Relaxed structures: amorphous SiO2/HfO2 with an oxide layer of 50% Al and 50% Pa

Each slab has the added oxide between SiO2 below and HfO2 above. Learned potentials melted, quenched and relaxed it. DFT then relaxed only its middle, for up to 12 steps.

A slab (Al4Hf24O112Pa4Si24), relaxed in r2SCAN:
168
Lattice="10.5 0 0 0 10.5 0 0 0 29" pbc="T T F"
O 0.84 8.941 5.114
O 9.098 7.178 5.357
O 5.346 7.885 5.433
O 3.725 9.862 5.377
O 8.989 4.465 5.619
O 6.382 10.398 5.568
O 1.665 0.791 5.681
O 8.192 1.866 5.774
O 2.261 3.598 5.845
O 4.191 5.452 5.81
O 6.791 5.821 5.834
Si 2.143 9.735 5.818
Si 9.937 8.491 5.893
Si 5.168 9.394 6.001
O 8.937 9.77 5.983
Si 8.383 5.905 6.103
Si 5.375 6.476 6.232
Si 7.77 0.373 6.282
Si 1.586 2.216 6.443
Si 9.028 3.075 6.471
O 0.037 2.566 6.649
Si 2.922 4.879 6.637
O 1.899 6.135 6.876
O 2.336 8.826 7.179
O 10.449 7.977 7.348
O 5.347 9.317 7.63
O 8.534 5.994 7.728
Si 1.474 7.513 7.656
O 2.355 1.893 7.83
O 5.153 6.781 7.829
O 7.542 0.557 7.877
O 8.458 3.424 7.969
O 3.437 4.273 8.068
Si 5.214 8.133 8.744
Si 8.52 4.809 8.839
Si 2.932 2.97 8.883
O 1.43 7.121 9.233
Si 8.324 1.021 9.343
O 3.776 8.274 9.436
O 9.723 1.932 9.494
O 9.954 4.637 9.531
O 1.597 3.34 9.691
O 6.334 7.915 9.867
O 3.953 2.41 9.976
O 7.471 5.115 10.04
Si 0.053 3.216 10.065
O 7.171 1.818 10.165
O 8.787 10.224 10.209
O 3.423 10.493 10.726
Si 0.949 7.294 10.759
O 10.158 8.218 10.906
Si 3.463 8.921 10.862
Si 3.779 1.473 11.311
Si 9.856 9.756 11.374
O 0.647 0.173 11.535
Si 6.112 7.875 11.469
O 2.17 8.165 11.507
Si 6.73 2.044 11.715
O 0.071 3.37 11.675
Si 7.413 5.091 11.68
O 0.844 5.974 11.654
O 4.652 8.446 11.834
O 5.239 1.512 11.971
O 6.844 3.623 12.072
O 6.214 6.315 12.098
O 7.156 8.881 12.053
O 2.729 1.779 12.459
Si 0.856 4.549 12.482
O 8.662 5.536 12.531
O 7.596 1.082 12.685
O 2.463 4.37 12.758
O 9.266 9.704 12.922
Al 1.363 0.812 13.014
Si 7.684 10 13.099
O 0.455 1.872 14.044
O 0.283 4.575 13.983
Al 5.667 6.232 14.043
Pa 2.389 7.774 14.097
O 1.985 10.015 14.094
O 4.429 7.453 14.187
O 4.962 4.667 14.343
O 6.836 9.702 14.42
Hf 9.132 5.655 14.608
O 0.273 7.352 14.571
Pa 2.976 3.87 14.755
O 7.198 6.21 14.839
O 8.424 3.807 15.131
O 2.408 5.935 15.165
O 5.864 2.171 15.549
Hf 9.849 2.368 15.521
O 2.938 1.512 15.804
O 8.373 0.952 15.921
Hf 6.443 0.328 15.992
Al 2.004 10.467 16.006
O 2.2 8.59 16.073
O 0.31 0.604 16.464
O 3.924 3.795 16.489
Pa 6.433 3.972 16.452
O 9.954 5.677 16.515
Hf 0.719 7.224 16.636
O 0.532 3.197 16.948
Al 4.007 1.972 17.18
O 4.927 0.339 17.337
Hf 9.173 10.145 17.363
O 10.008 8.415 17.527
O 6.451 5.716 17.569
O 7.202 9.753 17.592
O 7.961 3.198 17.744
O 1.752 6.114 17.947
O 2.153 10.441 17.884
O 5.365 2.773 18.202
Hf 0.966 1.592 18.443
Hf 0.224 4.721 18.407
O 2.824 2.527 18.529
O 9.462 0.81 18.849
O 9.255 5.843 19.096
O 4.332 8.584 19.174
Hf 5.782 9.984 19.169
O 10.208 3.079 19.427
Pa 7.294 6.21 19.467
Hf 8.271 2.491 19.605
Hf 2.853 6.219 19.691
Hf 2.762 9.752 19.685
O 4.343 4.891 19.81
O 4.322 0.701 19.935
Hf 4.27 2.865 19.88
O 6.818 8.143 20.032
O 6.941 1.025 20.078
O 1.533 4.805 20.085
O 1.843 7.985 20.148
O 1.488 0.849 20.205
O 7.048 4.234 20.151
O 2.92 2.744 21.799
O 8.168 2.756 21.79
O 8.171 6.242 21.79
O 2.922 6.25 21.797
O 2.918 9.747 21.798
O 8.166 9.743 21.789
O 0.394 2.749 21.985
O 5.642 2.749 21.985
O 0.397 6.25 21.989
O 5.645 6.247 21.983
O 0.392 9.749 21.984
O 5.641 9.749 21.986
Hf 1.511 0.998 22.28
Hf 6.758 0.998 22.273
Hf 1.514 4.498 22.281
Hf 6.765 4.498 22.276
Hf 1.513 7.999 22.282
Hf 6.76 7.998 22.272
Hf 4.179 2.746 23.381
Hf 9.426 2.748 23.374
Hf 4.182 6.246 23.378
Hf 9.426 6.246 23.376
Hf 4.176 9.746 23.381
Hf 9.425 9.746 23.373
O 8.135 0.999 23.738
O 8.136 7.995 23.742
O 0.075 0.998 23.802
O 2.885 0.997 23.752
O 5.328 0.998 23.805
O 0.079 4.496 23.804
O 2.89 4.5 23.75
O 5.332 4.497 23.803
O 8.137 4.5 23.751
O 0.076 7.999 23.806
O 2.888 7.999 23.754
O 5.33 7.997 23.802

A slab (Al4Hf24O112Pa4Si24), relaxed in r2SCAN:
168
Lattice="10.5 0 0 0 10.5 0 0 0 29" pbc="T T F"
O 9.739 0.756 5.042
O 1.187 9.284 5.172
O 9.006 8.667 5.37
O 8.738 3.546 5.469
O 8.251 6.157 5.454
Si 10.173 9.781 5.628
O 2.245 6.961 5.829
O 3.973 8.956 5.771
O 6.047 0.08 5.887
Si 9.345 2.083 5.953
O 5.645 2.652 5.979
O 3.972 4.904 5.978
O 6.487 8.022 6.04
Si 2.411 8.58 6.044
Si 8.047 7.609 6.167
Si 8.325 4.835 6.391
Si 5.438 9.182 6.447
O 3.032 2.526 6.497
O 0.265 2.458 6.619
Si 4.377 3.445 6.61
Si 6.451 1.424 6.691
O 8.058 1.578 6.813
Si 2.793 5.747 6.757
O 1.712 4.614 7.229
O 6.914 4.845 7.237
O 10.213 9.863 7.249
Si 1.647 2.975 7.251
O 9.506 5.06 7.503
O 2.159 9.079 7.58
O 8.411 7.379 7.776
O 3.34 6.514 8.07
O 5.422 9.258 8.09
O 5.941 1.275 8.224
O 4.755 3.789 8.171
O 0.404 7.352 8.173
Si 0.667 8.96 8.193
Si 9.608 6.411 8.402
Si 6.05 4.673 8.618
O 1.731 2.239 8.68
Si 5.882 10.431 9.116
O 5.463 5.981 9.393
Si 3.849 6.314 9.601
O 7.012 3.893 9.666
O 0.463 9.362 9.679
O 7.359 10.095 9.718
O 9.552 6.03 9.975
O 0.112 3.589 10.06
O 3.031 5.052 10.131
Si 1.234 2.396 10.208
O 4.951 0.256 10.435
O 3.543 7.463 10.739
O 0.551 1.097 10.832
O 8.126 1.842 10.88
Si 9.968 4.78 10.899
Si 7.962 0.241 11.084
Si 7.487 3.311 11.082
Si 0.299 10.047 11.094
O 2.307 2.772 11.329
Al 2.532 4.425 11.6
O 9.266 9.961 11.577
O 8.663 4.264 11.694
Si 5.286 0.089 12.025
O 0.725 5.21 11.958
O 1.297 9.223 12.035
O 6.222 3.293 12.111
O 6.872 0.052 12.257
O 4.67 9.235 12.561
Pa 2.934 8.126 12.754
O 3.427 4.908 13
O 4.771 1.286 13.066
Si 5.764 2.553 13.47
Si 0.523 5.533 13.625
O 9.52 5.981 13.863
O 1.709 6.588 13.985
O 2.637 9.668 14.191
O 7.088 2.058 14.287
O 0.809 4.113 14.322
O 4.429 7.125 14.351
O 4.967 3.391 14.622
O 9.844 9.016 14.906
Pa 3.663 5.213 14.993
O 7.103 4.779 15.237
Al 8.663 5.542 15.284
Pa 3.522 0.478 15.53
O 7.216 8.263 15.495
O 2.424 2.223 15.566
Al 5.523 7.83 15.649
O 10.082 1.478 15.826
Si 8.762 8.389 15.944
O 4.772 9.412 15.905
Al 0.011 10.269 15.979
Hf 0.651 3.101 16.054
Pa 7.072 2.923 16.199
O 9.283 4.26 16.433
O 2.151 5.029 16.423
O 9.042 6.828 16.454
O 5.48 1.447 16.56
O 5.136 6.38 16.692
O 1.65 10.251 16.707
O 9.287 9.477 17.154
O 7.536 1.687 18.081
O 0.674 3.489 18.105
O 6.897 4.181 18.067
O 3.533 1.465 18.24
O 3.893 4.182 18.325
Hf 9.078 5.463 18.252
O 3.856 9.517 18.328
O 6.984 9.573 18.34
Hf 5.416 0.374 18.359
Hf 1.946 5.243 18.48
Hf 5.346 5.615 18.623
Hf 2.061 0.171 18.74
O 0.156 0.872 18.666
O 0.266 6.252 18.669
Hf 8.779 0.174 18.784
O 7.601 6.638 18.829
O 3.282 6.661 18.843
O 5.541 1.751 19.826
Hf 3.733 2.846 19.837
Hf 7.239 2.967 19.827
Hf 0.222 2.602 19.917
Hf 3.773 8.279 19.903
Hf 7.093 8.264 19.898
O 8.993 4.253 19.973
O 5.439 7.034 20.026
O 2.016 1.68 20.196
O 8.856 1.717 20.224
O 1.988 4.234 20.274
O 5.535 4.264 20.321
O 2.083 9.383 20.267
O 8.774 9.405 20.285
O 5.442 9.552 20.34
O 0.198 3.069 21.975
O 3.723 3.07 21.978
O 7.211 3.067 21.981
O 0.213 8.32 21.974
O 3.733 8.322 21.971
O 7.223 8.319 21.976
O 0.214 0.348 22.166
O 3.718 0.349 22.165
O 7.217 0.349 22.173
O 0.215 5.595 22.173
O 3.721 5.596 22.174
O 7.217 5.598 22.179
Hf 1.965 4.489 22.458
Hf 5.468 4.484 22.467
Hf 8.963 4.483 22.464
Hf 1.967 9.738 22.451
Hf 5.469 9.734 22.455
Hf 8.964 9.734 22.457
Hf 0.21 1.821 23.558
Hf 3.715 1.82 23.559
Hf 7.213 1.821 23.566
Hf 0.219 7.072 23.559
Hf 3.724 7.075 23.559
Hf 7.221 7.074 23.566
O 1.957 3.119 23.925
O 5.462 3.117 23.944
O 8.956 3.118 23.942
O 1.974 8.373 23.922
O 5.473 8.371 23.934
O 8.969 8.37 23.936
O 1.964 0.68 23.976
O 5.46 0.674 23.982
O 8.965 0.674 23.984
O 1.969 5.933 23.982
O 5.468 5.929 23.991
O 8.972 5.927 23.988

A slab (Al4Hf24O112Pa4Si24), relaxed in r2SCAN:
168
Lattice="10.5 0 0 0 10.5 0 0 0 29" pbc="T T F"
O 0.157 7.94 5.244
O 8.508 2.124 5.277
O 2.84 7.321 5.327
O 8 7.351 5.288
O 0.565 1.267 5.431
O 2.162 9.77 5.441
O 5.884 2.443 5.516
O 5.411 6.386 5.492
O 3.276 1.653 5.648
O 7.429 4.682 5.645
O 9.048 9.944 5.643
Si 1.643 8.293 5.824
Si 9.534 1 5.91
Si 9.2 8.319 5.894
Si 7.337 3.072 5.95
Si 6.974 6.236 5.963
Si 1.981 0.748 6.057
Si 3.934 6.487 6.186
O 3.195 5.057 6.411
Si 4.66 1.943 6.466
O 4.979 0.571 7.282
O 1.437 8.235 7.421
O 9.583 1.3 7.513
O 9.196 7.953 7.497
O 7.467 2.858 7.558
O 4.41 3.12 7.555
O 7.012 6.582 7.565
O 4.149 7.168 7.628
O 1.915 0.639 7.702
Si 3.121 4.091 7.699
O 1.792 3.168 7.831
O 7.395 0.229 8.128
Si 8.22 1.629 8.316
O 5.489 8.99 8.286
Si 5.835 0.018 8.535
Si 8.152 7.243 8.525
Si 1.863 1.843 8.794
Si 4.283 8.146 8.867
Si 1.5 8.542 8.974
O 3.441 4.59 9.236
O 3.014 9.1 9.21
O 9.02 6.187 9.344
O 7.515 8.223 9.607
O 0.343 9.464 9.649
O 3.208 1.964 9.718
O 1.44 7.092 9.671
O 8.565 1.59 9.895
O 0.64 1.964 9.857
O 9.217 3.853 10.234
O 6.097 10.454 10.214
Si 3.795 3.38 10.309
O 4.674 7.469 10.285
Si 9.776 2.4 10.636
O 5.402 3.208 10.636
Si 9.234 5.366 10.7
Si 7.2 9.317 10.738
Si 1.157 6.792 11.234
Si 10.276 9.435 11.193
O 0.213 5.503 11.309
O 8.659 9.701 11.317
O 3.134 3.8 11.72
O 8.094 5.792 11.803
O 0.213 8 11.813
Si 4.801 8.049 11.787
O 2.518 6.556 11.99
O 6.408 8.507 11.958
O 0.467 0.06 12.064
Si 5.91 3.114 12.195
O 9.924 2.356 12.271
O 3.865 9.214 12.301
O 7.454 2.989 12.469
Al 3.643 5.316 12.514
O 4.862 6.74 12.772
O 5.052 1.878 12.904
O 5.306 4.426 13.018
Al 8.85 3.32 13.537
Pa 7.01 6.365 13.519
Hf 0.312 1.015 13.765
O 10.182 4.547 13.778
O 2.359 0.568 13.87
Al 3.395 9.581 13.909
O 2.691 4.959 14.045
Pa 3.683 2.269 14.373
O 8.226 7.728 14.431
Si 1.095 4.493 14.468
O 7.743 4.594 14.5
O 1.444 2.873 14.598
O 9.132 1.981 14.768
O 3.303 7.999 14.768
O 10.326 9.924 14.79
O 4.462 10.484 15.019
O 5.757 6.161 15.44
Al 9.096 8.911 15.411
O 1.109 5.652 15.683
O 6.3 2.168 15.808
O 4.423 3.943 15.762
Pa 3.517 6.267 15.797
Hf 6.546 4.17 16.076
O 7.937 9.908 16.296
O 3.254 1.823 16.419
Hf 8.005 1.466 16.521
Hf 4.173 0.067 16.975
O 9.477 8.02 16.992
O 8.147 3.432 17.166
O 2.459 7.559 17.185
Hf 0.421 6.674 17.324
O 2.793 4.912 17.572
Hf 3.995 3.215 17.78
O 5.681 9.447 17.781
O 5.657 4.429 17.887
O 9.842 5.251 17.935
Hf 7.568 8.62 17.996
O 2.505 10.095 17.954
O 7.406 1.049 18.421
O 4.758 1.407 18.424
O 6.873 6.865 18.384
O 10.111 1.822 18.536
O 2.343 2.588 18.858
Hf 9.208 3.716 18.942
O 1.235 6.782 19.222
Hf 2.708 8.284 19.154
Pa 1.306 0.963 19.379
O 3.978 6.7 19.42
Hf 5.984 0.202 19.505
Hf 2.281 5.055 19.545
Hf 5.812 5.602 19.495
O 7.484 9.283 19.844
O 4.147 4.154 19.908
O 7.542 4.287 19.919
O 0.941 9.477 19.869
O 0.563 4.049 19.982
O 4.157 9.496 19.995
O 2.379 0.231 21.596
O 5.876 0.238 21.593
O 9.373 0.234 21.593
O 2.378 5.483 21.597
O 5.875 5.489 21.595
O 9.376 5.483 21.592
O 2.376 2.954 21.789
O 5.875 2.961 21.787
O 9.377 2.957 21.789
O 2.375 8.204 21.79
O 5.876 8.211 21.794
O 9.376 8.206 21.784
Hf 0.627 4.071 22.078
Hf 4.125 4.074 22.078
Hf 7.626 4.075 22.076
Hf 0.626 9.32 22.076
Hf 4.124 9.323 22.08
Hf 7.626 9.325 22.076
Hf 2.375 1.484 23.18
Hf 5.875 1.488 23.177
Hf 9.374 1.486 23.178
Hf 2.375 6.734 23.182
Hf 5.875 6.738 23.181
Hf 9.375 6.737 23.176
O 0.624 0.19 23.547
O 0.625 5.441 23.55
O 7.626 5.443 23.55
O 4.127 0.192 23.554
O 7.626 0.193 23.552
O 0.625 2.632 23.608
O 4.125 2.634 23.605
O 7.624 2.635 23.602
O 4.127 5.442 23.553
O 0.623 7.883 23.605
O 4.123 7.883 23.608
O 7.628 7.885 23.604

A slab (Al4Hf24O112Pa4Si24), relaxed in r2SCAN:
168
Lattice="10.5 0 0 0 10.5 0 0 0 30" pbc="T T F"
O 2.934 7.616 5.476
O 2.021 5.082 5.63
O 2.283 10.496 5.844
O 10.009 3.853 5.995
O 4.697 5.555 6.034
O 1.854 2.555 6.25
Si 3.159 6.142 6.16
O 7.084 4.106 6.251
Si 1.091 3.98 6.428
Si 2.674 8.983 6.358
O 6.705 0.15 6.609
Si 2.622 1.268 6.828
O 4.266 1.364 6.816
Si 8.585 3.684 6.841
O 9.384 10.019 6.805
Si 6.032 5.204 6.924
O 4.204 9.258 6.935
Si 5.177 0.056 7.215
O 8.49 2.088 7.185
O 6.965 6.523 7.178
O 1.292 8.655 7.19
Si 8.154 0.487 7.336
O 9.471 7.399 7.408
Si 10.236 8.835 7.601
O 2.877 6.383 7.747
O 1.141 4.42 7.994
O 8.774 4.814 8.022
Si 8.352 6.4 8.04
O 2.164 1.002 8.388
O 5.543 4.683 8.398
Si 2.068 5.465 8.811
O 5.476 10.496 8.778
O 8.065 0.122 8.914
O 10.206 9.215 9.181
O 7.823 6.912 9.511
O 1.036 6.448 9.663
Si 5.867 4.465 9.984
O 5.366 8.31 9.996
Si 9.399 10.37 9.956
Al 1.9 0.71 10.051
Si 4.804 9.86 10.103
O 0.111 0.874 10.286
O 2.31 4.646 10.327
O 3.221 9.985 10.324
O 7.337 3.893 10.359
Si 6.506 7.271 10.449
O 4.704 3.486 10.542
O 9.973 4.467 10.578
O 5.691 5.888 10.711
Si 0.71 5.418 10.868
O 2.484 2.06 11.023
Si 3.235 3.401 11.172
O 5.636 0.137 11.301
O 8.845 9.725 11.343
Si 8.586 4.038 11.394
O 7.111 7.771 11.844
O 8.872 2.675 12.153
O 0.725 5.849 12.42
O 8.397 5.236 12.494
Si 8.143 8.837 12.475
O 3.152 4.026 12.676
Si 5.736 10.383 12.875
O 3.095 7.071 13.062
O 4.632 9.253 13.206
O 1.931 9.412 13.332
O 7.209 9.851 13.347
O 0.698 1.302 13.377
O 9.122 7.958 13.433
Al 9.891 2.404 13.508
Si 3.274 8.565 13.669
O 5.567 1.213 13.796
Hf 9.53 6.072 13.828
Pa 2.385 5.39 14.06
Si 1.358 0.155 14.225
O 10.417 4.012 14.279
O 8.877 1.74 14.787
O 6.808 3.836 14.869
O 2.735 0.66 15.029
O 4.185 5.729 15.223
O 0.898 6.618 15.285
O 3.432 8.381 15.299
Pa 6.83 1.833 15.372
O 0.496 10.058 15.495
Al 5.672 4.834 15.695
O 8.939 5.693 15.734
O 2.105 4.099 15.868
O 7.445 10.467 16.168
O 4.783 3.53 16.524
O 0.454 1.977 16.58
Pa 10.142 3.781 16.557
O 6.18 6.257 16.621
Hf 9.63 0.422 16.804
Pa 3.01 10.09 16.759
Si 0.707 7.148 16.878
Si 3.252 3.887 17.007
Hf 4.265 7.014 16.997
O 4.911 0.839 17.053
O 8.467 2.253 17.134
O 9.784 7.968 17.135
O 2.093 7.895 17.37
O 4.802 8.877 17.35
Hf 8.122 6.46 17.472
O 3.384 5.298 17.838
O 0.534 5.809 17.838
O 7.977 4.576 17.944
O 2.797 2.726 18.004
Hf 6.425 10.094 17.956
O 7.203 8.122 18.372
O 0.348 10.219 18.418
O 8.386 10.44 18.45
O 10.165 3.377 18.747
O 3.094 0.152 18.776
O 6.444 1.663 18.887
Hf 4.385 1.886 18.896
Hf 8.016 2.936 19.12
O 4.869 6.759 19.065
O 9.066 6.7 19.329
Hf 9.174 8.777 19.266
O 4.8 3.77 19.66
Al 3.932 5.337 19.66
O 5.653 9.669 19.856
Hf 0.497 6.275 20.118
Hf 1.644 9.94 20.055
O 0.405 8.285 20.187
Hf 6.141 7.718 20.322
O 2.278 5.167 20.354
O 1.687 1.509 20.636
O 9.119 1.838 20.613
Hf 0.277 2.938 20.558
O 2.98 8.57 20.629
O 7.446 4.122 20.708
O 4.375 1.44 20.847
O 7.895 8.809 20.817
O 10.034 4.85 21.036
O 4.659 5.572 21.476
Hf 5.674 3.65 21.566
Hf 5.66 0.035 21.673
O 7.137 6.706 21.865
O 6.577 1.895 22.053
O 5.181 8.288 22.15
O 1.654 10.097 22.148
O 1.29 3.453 22.274
O 1.508 6.712 22.288
O 9.665 10.072 22.272
Hf 2.866 1.46 22.41
Hf 8.505 5.14 22.528
O 9.551 6.93 22.526
Hf 8.472 1.318 22.562
O 3.914 3.279 22.563
Hf 2.808 5.073 22.588
Hf 3.097 8.497 22.597
O 9.16 3.236 22.767
O 4.093 10.421 22.835
Hf 8.167 8.44 22.933
O 7.164 10.233 22.931
O 6.595 4.653 23.308
Hf 5.722 6.517 23.387
O 3.727 6.664 23.648
Hf 0.473 10.17 23.861
Hf 0.297 3.285 23.968
Hf 0.411 6.823 23.987
O 1.685 1.502 24.073
O 1.766 8.548 24.227
O 9.681 1.32 24.255
O 1.677 4.928 24.296
O 9.701 5.111 24.308
O 6.997 7.643 24.338
O 9.739 8.581 24.412

A slab (Al4Hf24O112Pa4Si24), relaxed in r2SCAN:
168
Lattice="10.5 0 0 0 10.5 0 0 0 29" pbc="T T F"
O 0.076 7.246 5.048
O 2.615 6.814 5.223
O 3.907 4.44 5.628
O 7.717 6.801 5.577
O 5.443 2.107 5.714
O 1.752 9.341 5.689
O 6.523 4.466 5.765
Si 1.427 7.761 5.799
O 3.986 0.092 5.874
O 5.176 6.732 5.866
Si 9.23 7.217 5.977
Si 3.738 6.014 6.056
O 6.92 10.473 6.06
Si 5.208 3.607 6.191
O 9.103 8.836 6.162
Si 6.545 5.991 6.333
Si 5.449 0.635 6.394
Si 2.524 10.424 6.621
O 1.488 1.186 6.847
Si 8.323 10.082 6.83
O 9.348 0.839 7.032
O 9.539 5.99 7.021
O 10.342 3.313 7.061
O 1.266 7.563 7.416
Si 0.108 1.765 7.542
O 3.376 6.123 7.641
O 5.057 3.62 7.808
Si 10.142 4.735 7.841
O 5.37 0.556 8.013
O 6.45 5.825 7.983
O 2.964 9.984 8.14
O 7.96 9.428 8.257
Si 2.001 6.512 8.412
O 1.083 5.178 8.452
Si 5.653 4.68 8.871
Si 4.172 0.146 9.019
O 9.108 4.486 9.015
O 0.148 1.711 9.186
O 6.632 3.701 9.686
Si 7.045 9.413 9.713
O 5.355 9.566 9.748
O 2.155 6.955 9.925
O 4.726 5.424 9.959
O 3.558 1.179 10.055
Si 8.092 4.072 10.174
O 7.39 7.897 10.343
O 9.929 6.916 10.541
Si 10.24 2.28 10.659
O 7.773 10.46 10.694
O 8.68 2.713 10.767
O 0.654 3.53 11.095
O 7.962 5.349 11.142
Si 8.412 6.924 11.099
O 4.136 3.368 11.35
Pa 1.053 5.775 11.349
Si 3.768 1.808 11.548
Si 4.362 4.946 11.462
O 10.172 1.173 11.942
O 2.972 5.496 12.022
Al 8.319 0.495 12.241
O 5.129 1.203 12.165
O 2.471 1.532 12.43
O 5.469 5.565 12.508
O 8.595 7.193 12.706
O 7.524 1.76 13.117
Al 0.925 1.755 13.152
O 0.979 6.665 13.175
Si 5.968 1.797 13.421
O 7.994 9.74 13.442
O 5.659 3.374 13.757
O 0.803 3.353 13.946
Si 6.027 4.915 13.861
O 7.65 5.185 14.109
O 5.633 8.482 14.129
Si 8.572 6.556 14.157
Si 7.099 9.095 14.57
O 0.662 0.946 14.717
O 5.268 1.096 14.698
Al 1.431 6.774 14.853
O 3.346 7.029 14.963
O 3.322 9.582 14.952
O 9.802 6.161 15.121
O 7.957 7.745 15.14
Si 4.344 8.354 15.132
O 5.559 5.413 15.343
O 3.293 3.638 15.399
O 0.775 8.26 15.619
Hf 1.724 10.178 15.847
Pa 1.117 3.159 15.923
O 6.905 9.909 15.966
O 1.69 5.469 16.09
Hf 4.535 2.123 16.191
O 6.653 2.709 16.302
O 9.555 3.461 16.288
Hf 3.756 5.405 16.32
O 2.586 1.481 16.446
Pa 7.696 4.274 16.606
O 4.965 8.255 16.64
Hf 9.684 7.6 16.751
O 9.048 9.294 17.412
O 4.605 3.813 17.488
O 8.289 6.203 17.592
O 1.682 9.643 17.737
O 4.936 0.818 17.758
O 0.193 1.411 17.947
Pa 6.237 9.518 17.904
Al 9.41 0.246 18.325
O 3.919 6.066 18.264
O 7.802 0.907 18.39
O 0.243 7.341 18.457
O 0.873 4.09 18.622
O 7.497 4.032 18.776
O 4.417 9.179 19.148
O 6.511 7.647 19.169
Hf 4.209 4.05 19.407
O 2.917 2.454 19.481
Hf 1.177 9.108 19.469
Hf 0.734 2.324 19.603
Hf 0.9 5.853 19.619
Hf 7.632 5.955 19.557
Hf 4.215 0.836 19.705
Hf 4.345 7.272 19.776
Hf 7.456 2.099 19.9
O 5.496 2.631 19.941
O 9.933 10.134 19.938
O 2.329 7.561 19.996
O 6.131 0.191 20.227
O 9.391 2.565 20.183
O 5.734 5.392 20.214
O 9.5 5.518 20.238
O 2.401 0.004 20.273
O 2.655 5.054 20.312
O 0.756 6.522 21.838
O 4.239 6.523 21.839
O 7.749 6.517 21.836
O 0.753 1.275 21.857
O 4.244 1.275 21.856
O 7.75 1.27 21.854
O 0.751 3.993 22.049
O 4.251 3.994 22.05
O 7.751 3.988 22.04
O 0.754 9.247 22.04
O 4.249 9.247 22.04
O 7.751 9.243 22.033
Hf 2.501 5.11 22.328
Hf 6.002 5.105 22.323
Hf 9.501 5.104 22.323
Hf 2.501 10.366 22.337
Hf 6.001 10.361 22.332
Hf 9.503 10.36 22.333
Hf 0.751 2.523 23.444
Hf 4.251 2.524 23.443
Hf 7.751 2.521 23.44
Hf 0.753 7.77 23.424
Hf 4.249 7.772 23.425
Hf 7.752 7.769 23.419
O 2.5 1.228 23.819
O 6.001 1.225 23.81
O 9.501 1.223 23.812
O 2.5 6.478 23.803
O 5.999 6.476 23.79
O 9.502 6.473 23.791
O 9.5 8.914 23.849
O 2.501 3.673 23.863
O 6.004 3.67 23.862
O 9.498 3.668 23.861
O 2.501 8.92 23.856
O 6.003 8.916 23.851
